Relaxed point defects in Ba2Nb2O7 (C2/m)

Each is one defect in a periodic cell, named by the atoms that it adds and removes. Nearby atoms may have rearranged, and its site needn't be the most stable one. Unless it was free, the lattice is the bulk crystal's, which may come from another functional.

Cl in place of one O atom (Ba10ClNb10O34, charge +1), loosely relaxed in r2SCAN:
55
Lattice="0 10.4999 0 9.0974 0 -5.3196 -1.8056 5.2499 -10.6977" pbc="T T T"
Ba 7.227 8.367 -15.94
Ba 7.228 12.627 -15.94
Nb 4.592 10.5 -13.765
Cl 6.546 5.252 -13.747
O 2.718 10.5 -13.196
Nb 4.109 5.248 -12.749
O 2.098 5.249 -12.229
O 5.622 10.497 -12.236
O 0.392 8.971 -11.951
O 0.393 12.023 -11.949
O 4.415 6.821 -11.845
O 4.418 14.179 -11.841
Ba 2.182 7.592 -10.682
Ba 6.271 8.396 -10.748
Ba 6.272 12.599 -10.749
Ba 2.182 13.405 -10.683
O -0.014 6.857 -9.479
O -0.015 14.136 -9.481
O 4.011 8.964 -9.42
O 4.011 12.029 -9.423
O 7.814 3.741 -9.349
O 7.815 6.762 -9.345
O 7.173 10.499 -9.253
O -1.308 10.496 -9.134
O 2.266 5.248 -9.02
Nb 0.241 5.246 -8.608
Nb 3.568 10.497 -8.483
Nb 7.365 5.25 -8.393
O 1.641 10.494 -8.272
O 5.384 5.249 -8.155
Nb 3.565 5.248 -7.554
Nb -0.22 10.495 -7.646
Nb 8.071 10.496 -7.648
O 4.447 10.497 -6.877
O 0.494 5.247 -6.778
O 8.237 5.247 -6.778
O 7.54 1.486 -6.694
O 7.541 9.005 -6.697
O -0.512 8.974 -6.643
O -0.51 12.015 -6.641
O 3.338 3.751 -6.542
O 3.34 6.739 -6.534
Ba 5.179 2.103 -5.503
Ba 5.18 8.393 -5.504
Ba 1.026 3.119 -5.208
Ba 1.027 7.377 -5.208
O 2.87 1.534 -4.189
O 2.87 8.964 -4.191
O 6.692 3.726 -4.07
O 6.694 6.778 -4.063
O 1.68 5.248 -3.8
O 5.201 10.497 -3.812
Nb 2.809 10.498 -3.199
O 0.959 10.499 -2.576
Nb 2.605 5.247 -2.216

Cl in place of one O atom (Ba10ClNb10O34, charge -1), loosely relaxed in r2SCAN:
55
Lattice="0 10.4999 0 9.0974 0 -5.3196 -1.8056 5.2499 -10.6977" pbc="T T T"
Ba 7.191 12.524 -15.94
Ba 7.235 8.275 -15.825
O 6.728 6.23 -13.949
Nb 4.471 10.465 -13.763
Nb 5.115 5.218 -13.038
O 1.378 5.197 -12.205
O 5.491 10.454 -12.233
O 4.503 14.258 -12.007
O 4.731 6.678 -11.935
O 0.422 8.825 -11.903
O 0.453 11.932 -11.771
Ba 2.421 7.296 -10.943
Ba 6.241 12.673 -10.89
Ba 6.298 8.387 -10.704
Ba 2.18 13.688 -10.678
O 3.933 8.994 -9.571
O 3.96 12.078 -9.534
O -0.351 14.331 -9.513
O 7.93 6.688 -9.388
O 7.932 3.595 -9.348
O 2.994 5.256 -9.211
O 6.601 10.551 -9.146
O -1.235 10.423 -9.049
Cl 0.487 7.491 -8.627
Nb 3.671 10.528 -8.566
Nb 7.681 5.151 -8.388
Nb -0.949 4.992 -8.21
O 1.791 10.586 -8.075
O 5.801 5.159 -7.869
Nb 3.874 5.186 -7.594
Nb -0.107 10.506 -7.583
Nb 7.629 10.493 -7.61
O 4.612 10.481 -6.963
O 8.689 5.146 -6.825
O -0.469 12.112 -6.757
O 0.074 5.049 -6.677
O 7.361 8.926 -6.654
O 7.387 1.5 -6.569
O 3.388 3.67 -6.646
O 3.458 6.666 -6.57
O -0.472 9.238 -6.287
Ba 1.076 7.23 -5.454
Ba 5.097 2.023 -5.341
Ba 1.124 3.088 -5.29
Ba 5.06 8.414 -5.338
O 2.81 1.407 -4.109
O 6.662 3.74 -4.104
O 6.637 6.732 -4.059
O 2.728 8.874 -4.072
O 5.817 10.44 -3.84
O 1.558 5.215 -3.724
Nb 2.32 10.415 -3.134
O 0.405 10.505 -2.838
O 4.382 5.144 -2.582
Nb 2.483 5.166 -2.115

Cl in place of one O atom (Ba10ClNb10O34, charge -3, atomic moments summing to 1.6 μB), loosely relaxed in r2SCAN:
55
Lattice="0 10.4999 0 9.0974 0 -5.3196 -1.8056 5.2499 -10.6977" pbc="T T T"
Ba 7.261 8.341 -15.998
Ba 7.289 12.546 -15.96
Nb 4.679 10.449 -13.776
O 6.836 5.424 -13.637
Nb 5.016 5.312 -13.058
O 1.51 5.223 -12.374
O 5.505 10.452 -12.116
O 4.636 14.266 -12.07
O 4.611 6.827 -12.041
O 0.461 8.905 -11.985
O 0.507 11.963 -11.957
Ba 2.269 7.232 -10.875
Ba 2.224 13.726 -10.805
Ba 6.152 12.616 -10.651
Ba 6.124 8.381 -10.498
O 3.722 8.987 -9.456
O 3.791 12.006 -9.5
O 3.151 5.259 -9.415
O 7.836 6.692 -9.38
O 7.813 3.685 -9.33
O -0.003 13.831 -9.262
O 6.709 10.53 -9.074
O -1.475 10.436 -8.967
Cl 0.262 7.696 -8.553
Nb 3.426 10.518 -8.457
Nb -0.265 4.96 -8.439
Nb 7.404 5.206 -8.337
O 5.556 5.244 -7.874
O 1.553 10.597 -7.934
Nb 3.431 5.236 -7.55
Nb -0.351 10.459 -7.46
Nb 7.72 10.489 -7.51
O 1.37 5.282 -7.275
O 4.457 10.485 -6.914
O 8.446 5.202 -6.782
O 3.444 3.565 -6.683
O 7.412 8.913 -6.565
O 7.362 1.538 -6.542
O 3.511 6.797 -6.504
O -0.668 12.021 -6.549
O -0.688 9.163 -6.182
Ba 1.046 3.237 -5.525
Ba 5.068 2.105 -5.372
Ba 1.086 7.29 -5.435
Ba 5.121 8.388 -5.327
O 2.698 1.551 -4.233
O 2.744 8.939 -4.228
O 6.782 3.669 -4.088
O 6.787 6.775 -4.018
O 5.731 10.526 -3.868
O 1.701 5.22 -3.846
Nb 2.357 10.495 -3.276
O 0.484 10.487 -2.769
O 4.564 5.169 -2.683
Nb 2.657 5.193 -2.259

Cl in place of one O atom (Ba10ClNb10O34, charge -2, atomic moments summing to 0.8 μB), loosely relaxed in r2SCAN:
55
Lattice="0 10.4999 0 9.0974 0 -5.3196 -1.8056 5.2499 -10.6977" pbc="T T T"
Ba 7.184 12.486 -15.914
Ba 7.279 8.177 -15.716
O 6.678 6.177 -13.995
Nb 4.426 10.43 -13.756
Nb 5.084 5.258 -13.037
O 1.38 5.218 -12.244
O 5.426 10.442 -12.217
O 4.428 14.287 -12.006
O 4.771 6.724 -11.894
O 0.402 8.75 -11.907
O 0.451 11.874 -11.762
Ba 6.226 12.721 -10.997
Ba 2.446 7.28 -10.946
Ba 6.305 8.403 -10.657
Ba 2.144 13.71 -10.677
O -0.357 14.338 -9.662
O 3.917 9.053 -9.582
O 3.992 12.139 -9.546
O 7.919 3.588 -9.375
O 7.942 6.677 -9.333
O 3.037 5.272 -9.2
O 6.595 10.591 -9.141
O -1.259 10.398 -8.997
Cl 0.71 7.869 -8.571
Nb 3.693 10.594 -8.573
Nb 7.715 5.117 -8.366
Nb -1.03 4.824 -8.21
O 1.835 10.741 -8.053
O 5.841 5.14 -7.807
Nb 3.907 5.182 -7.579
Nb -0.068 10.436 -7.575
Nb 7.624 10.51 -7.606
O 4.645 10.506 -6.972
O 8.758 5.076 -6.82
O 3.403 3.661 -6.652
O 0.088 5.085 -6.737
O 7.36 8.927 -6.67
O -0.452 12.031 -6.738
O 7.402 1.515 -6.558
O 3.488 6.65 -6.542
O -0.471 9.236 -6.213
Ba 1.058 7.189 -5.479
Ba 1.098 3.1 -5.378
Ba 5.106 2.017 -5.331
Ba 5.068 8.442 -5.322
O 2.777 1.421 -4.155
O 6.669 3.717 -4.092
O 6.585 6.695 -4.058
O 2.704 8.881 -4.096
O 5.769 10.452 -3.856
O 1.523 5.172 -3.732
Nb 2.309 10.431 -3.164
O 0.398 10.514 -2.842
O 4.328 5.064 -2.599
Nb 2.426 5.103 -2.109

Cl in place of one O atom (Ba10ClNb10O34, atomic moments summing to 0.9 μB), loosely relaxed in r2SCAN:
55
Lattice="0 10.4999 0 9.0974 0 -5.3196 -1.8056 5.2499 -10.6977" pbc="T T T"
Nb 4.684 10.53 -13.824
O 7.17 5.099 -13.291
O 2.797 10.525 -13.33
Nb 5.251 5.21 -13.022
O 5.649 10.539 -12.257
O 1.448 5.199 -12.202
O 4.734 6.756 -12.109
O 0.544 8.877 -12.009
O 4.663 14.284 -11.981
O 0.478 11.914 -11.854
Ba 2.406 7.268 -10.898
Ba 2.298 13.583 -10.856
Ba 6.209 8.465 -10.743
Ba 6.237 12.624 -10.729
O 7.675 6.68 -9.509
O 3.861 8.979 -9.512
O 3.917 12.026 -9.491
O 0.03 14.015 -9.525
O 7.741 3.712 -9.229
O 2.305 5.187 -9.104
O -1.299 10.518 -9.109
O 6.64 10.537 -9.128
Cl 0.003 7.479 -8.829
Nb 0.086 5.004 -8.459
Nb 3.562 10.506 -8.501
Nb 7.146 5.273 -8.433
O 5.195 5.231 -8.179
O 1.668 10.565 -8.073
Nb 7.651 10.497 -7.59
Nb -0.225 10.596 -7.589
Nb 3.331 5.17 -7.455
O 4.529 10.479 -6.92
O 1.081 5.067 -6.816
O 8.043 5.415 -6.825
O 7.358 8.939 -6.65
O -0.534 12.171 -6.676
O 7.394 1.513 -6.563
O 3.326 6.733 -6.48
O 3.396 3.633 -6.436
O -0.527 9.24 -6.369
Ba 8.98 3.348 -5.559
Ba 5.074 8.383 -5.356
Ba 5.127 2.022 -5.274
Ba 0.993 7.309 -5.304
Ba 9.059 7.398 -5.302
Ba 1.058 3.09 -5.108
O 2.826 1.405 -4.084
O 6.79 3.76 -4.138
O 6.782 6.831 -4.078
O 2.764 8.866 -4.024
O 6.093 10.412 -3.903
O 1.677 5.264 -3.725
Nb 2.348 10.416 -3.106
O 0.436 10.507 -2.794
Nb 2.71 5.212 -2.209

Cl in place of one O atom (Ba10ClNb10O34, charge +1), loosely relaxed in HSE06:
55
Lattice="0 10.4999 0 9.0974 0 -5.3196 -1.8056 5.2499 -10.6977" pbc="T T T"
Ba 7.269 12.621 -15.979
Nb 4.678 10.538 -13.826
O 7.142 5.158 -13.546
O 2.806 10.53 -13.297
Nb 5.218 5.235 -13.056
O 5.644 10.52 -12.27
O 1.469 5.179 -12.143
O 4.794 6.777 -12.143
O 0.539 8.947 -12.001
O 4.732 14.344 -11.96
O 0.497 11.976 -11.884
Ba 2.433 7.35 -11.024
Ba 2.304 13.58 -10.814
Ba 6.235 8.503 -10.706
Ba 6.235 12.568 -10.696
O 7.728 6.66 -9.564
O 3.851 8.961 -9.497
O 3.902 11.997 -9.486
O 0.073 13.978 -9.336
O 7.788 3.686 -9.229
O -1.304 10.51 -9.091
O 6.734 10.532 -9.085
O 2.157 5.249 -8.973
Cl 0.089 7.401 -8.968
Nb 7.233 5.267 -8.486
Nb 3.517 10.485 -8.507
Nb -0.02 5.021 -8.399
O 5.268 5.235 -8.301
O 1.632 10.551 -8.103
Nb 3.474 5.197 -7.578
Nb 7.727 10.502 -7.552
Nb -0.238 10.573 -7.58
O 8.066 5.439 -6.866
O 4.444 10.469 -6.92
O 0.521 4.93 -6.698
O 7.409 8.964 -6.606
O -0.53 12.11 -6.618
O 7.426 1.497 -6.526
O 3.336 3.707 -6.544
O 3.316 6.667 -6.523
O -0.509 9.169 -6.426
Ba 8.957 3.388 -5.548
Ba 5.075 8.4 -5.372
Ba 5.11 2.026 -5.337
Ba 1.018 7.306 -5.281
Ba 1.077 3.022 -5.031
O 6.74 3.795 -4.171
O 6.768 6.839 -4.066
O 2.891 1.4 -4.006
O 2.781 8.872 -4.004
O 5.963 10.432 -3.841
O 1.732 5.262 -3.744
Nb 2.406 10.404 -3.063
O 0.508 10.521 -2.742
Nb 2.721 5.259 -2.21

Cl in place of one O atom (Ba10ClNb10O34, atomic moments summing to 0.9 μB), loosely relaxed in HSE06:
55
Lattice="0 10.4999 0 9.0974 0 -5.3196 -1.8056 5.2499 -10.6977" pbc="T T T"
Nb 4.666 10.531 -13.835
O 7.174 5.096 -13.283
O 2.792 10.526 -13.332
Nb 5.268 5.208 -13.005
O 5.626 10.536 -12.278
O 1.431 5.203 -12.224
O 4.764 6.749 -12.099
O 0.554 8.888 -12.001
O 4.689 14.294 -11.966
O 0.5 11.907 -11.842
Ba 2.418 7.252 -10.898
Ba 2.302 13.606 -10.855
Ba 6.213 8.493 -10.743
Ba 6.23 12.592 -10.729
O 7.642 6.668 -9.521
O 3.85 8.989 -9.518
O 3.897 12.011 -9.503
O 0.018 14.043 -9.522
O 7.709 3.717 -9.244
O 2.317 5.186 -9.102
O -1.278 10.515 -9.089
O 6.663 10.537 -9.107
Cl -0.01 7.452 -8.866
Nb 3.549 10.505 -8.511
Nb 0.089 5.013 -8.444
Nb 7.126 5.269 -8.448
O 5.186 5.23 -8.184
O 1.668 10.562 -8.073
Nb 7.669 10.499 -7.58
Nb -0.212 10.593 -7.58
Nb 3.332 5.172 -7.465
O 4.508 10.478 -6.938
O 1.071 5.063 -6.809
O 8.015 5.411 -6.849
O -0.517 12.161 -6.673
O 7.422 1.504 -6.552
O 7.383 8.953 -6.637
O 3.335 6.716 -6.479
O 3.414 3.658 -6.432
O -0.507 9.244 -6.368
Ba 8.965 3.379 -5.556
Ba 5.073 8.404 -5.357
Ba 5.132 2.001 -5.28
Ba 0.987 7.285 -5.299
Ba 9.063 7.37 -5.304
Ba 1.063 3.11 -5.102
O 2.815 1.398 -4.093
O 6.768 3.772 -4.145
O 6.765 6.82 -4.089
O 2.744 8.877 -4.034
O 6.112 10.41 -3.875
O 1.69 5.265 -3.699
Nb 2.339 10.418 -3.121
O 0.44 10.504 -2.794
Nb 2.719 5.215 -2.194

Cl in place of one O atom (Ba10ClNb10O34, charge -1), loosely relaxed in HSE06:
55
Lattice="0 10.4999 0 9.0974 0 -5.3196 -1.8056 5.2499 -10.6977" pbc="T T T"
Ba 7.193 12.503 -15.933
Ba 7.224 8.296 -15.812
O 6.731 6.217 -13.943
Nb 4.459 10.466 -13.78
Nb 5.106 5.236 -13.032
O 5.469 10.455 -12.259
O 1.355 5.203 -12.224
O 4.541 14.273 -12.003
O 4.744 6.684 -11.93
O 0.444 8.842 -11.895
O 0.472 11.921 -11.768
Ba 2.433 7.27 -10.928
Ba 6.234 12.648 -10.892
Ba 6.298 8.413 -10.717
Ba 2.194 13.718 -10.695
O 3.923 9.005 -9.574
O 3.935 12.059 -9.545
O -0.368 14.332 -9.518
O 7.909 3.614 -9.354
O 7.907 6.678 -9.391
O 3.014 5.247 -9.182
O 6.623 10.545 -9.128
O -1.217 10.423 -9.029
Cl 0.484 7.466 -8.645
Nb 3.655 10.525 -8.571
Nb 7.661 5.154 -8.39
Nb -0.945 4.993 -8.22
O 1.786 10.585 -8.078
O 5.798 5.162 -7.854
Nb 3.884 5.187 -7.573
Nb -0.098 10.503 -7.573
Nb 7.644 10.488 -7.603
O 4.591 10.479 -6.979
O 8.667 5.148 -6.84
O -0.448 12.101 -6.75
O 0.053 5.044 -6.687
O 7.406 1.484 -6.566
O 3.406 3.676 -6.632
O 3.474 6.661 -6.558
O 7.383 8.934 -6.646
O -0.449 9.241 -6.283
Ba 1.071 7.209 -5.461
Ba 5.105 1.993 -5.339
Ba 1.121 3.116 -5.292
Ba 5.061 8.438 -5.333
O 2.79 1.401 -4.121
O 6.633 3.75 -4.117
O 6.615 6.725 -4.07
O 2.706 8.884 -4.081
O 5.826 10.438 -3.827
O 1.581 5.221 -3.709
Nb 2.309 10.418 -3.147
O 0.407 10.502 -2.839
O 4.384 5.142 -2.586
Nb 2.501 5.169 -2.112

Cl in place of one O atom (Ba10ClNb10O34, charge -2, atomic moments summing to 0.8 μB), loosely relaxed in HSE06:
55
Lattice="0 10.4999 0 9.0974 0 -5.3196 -1.8056 5.2499 -10.6977" pbc="T T T"
Ba 7.19 12.47 -15.908
Ba 7.264 8.194 -15.698
O 6.687 6.169 -13.973
Nb 4.413 10.433 -13.773
Nb 5.079 5.274 -13.033
O 1.359 5.227 -12.262
O 5.406 10.446 -12.244
O 4.455 14.305 -12
O 4.785 6.725 -11.886
O 0.421 8.764 -11.902
O 0.471 11.857 -11.764
Ba 6.216 12.704 -10.994
Ba 2.458 7.262 -10.929
Ba 6.309 8.429 -10.676
Ba 2.148 13.735 -10.692
O -0.374 14.336 -9.663
O 3.911 9.062 -9.584
O 3.965 12.116 -9.554
O 7.9 3.606 -9.378
O 7.921 6.666 -9.34
O 3.053 5.265 -9.175
O 6.617 10.584 -9.125
O -1.24 10.402 -8.981
Cl 0.704 7.849 -8.578
Nb 3.674 10.586 -8.577
Nb 7.7 5.121 -8.368
Nb -1.025 4.815 -8.206
O 1.827 10.732 -8.053
O 5.84 5.145 -7.801
Nb 3.918 5.184 -7.563
Nb -0.064 10.441 -7.565
Nb 7.639 10.504 -7.602
O 4.622 10.5 -6.987
O 8.741 5.081 -6.837
O 0.084 5.077 -6.74
O 7.377 8.935 -6.665
O -0.439 12.028 -6.737
O 7.419 1.497 -6.556
O 3.419 3.672 -6.641
O 3.506 6.648 -6.535
O -0.448 9.24 -6.215
Ba 1.056 7.175 -5.489
Ba 1.096 3.116 -5.378
Ba 5.11 1.992 -5.333
Ba 5.066 8.463 -5.318
O 2.762 1.413 -4.162
O 6.639 3.726 -4.102
O 6.564 6.692 -4.066
O 2.686 8.893 -4.102
O 5.782 10.454 -3.846
O 1.546 5.175 -3.722
Nb 2.296 10.434 -3.175
O 0.399 10.512 -2.843
O 4.331 5.058 -2.604
Nb 2.445 5.1 -2.111
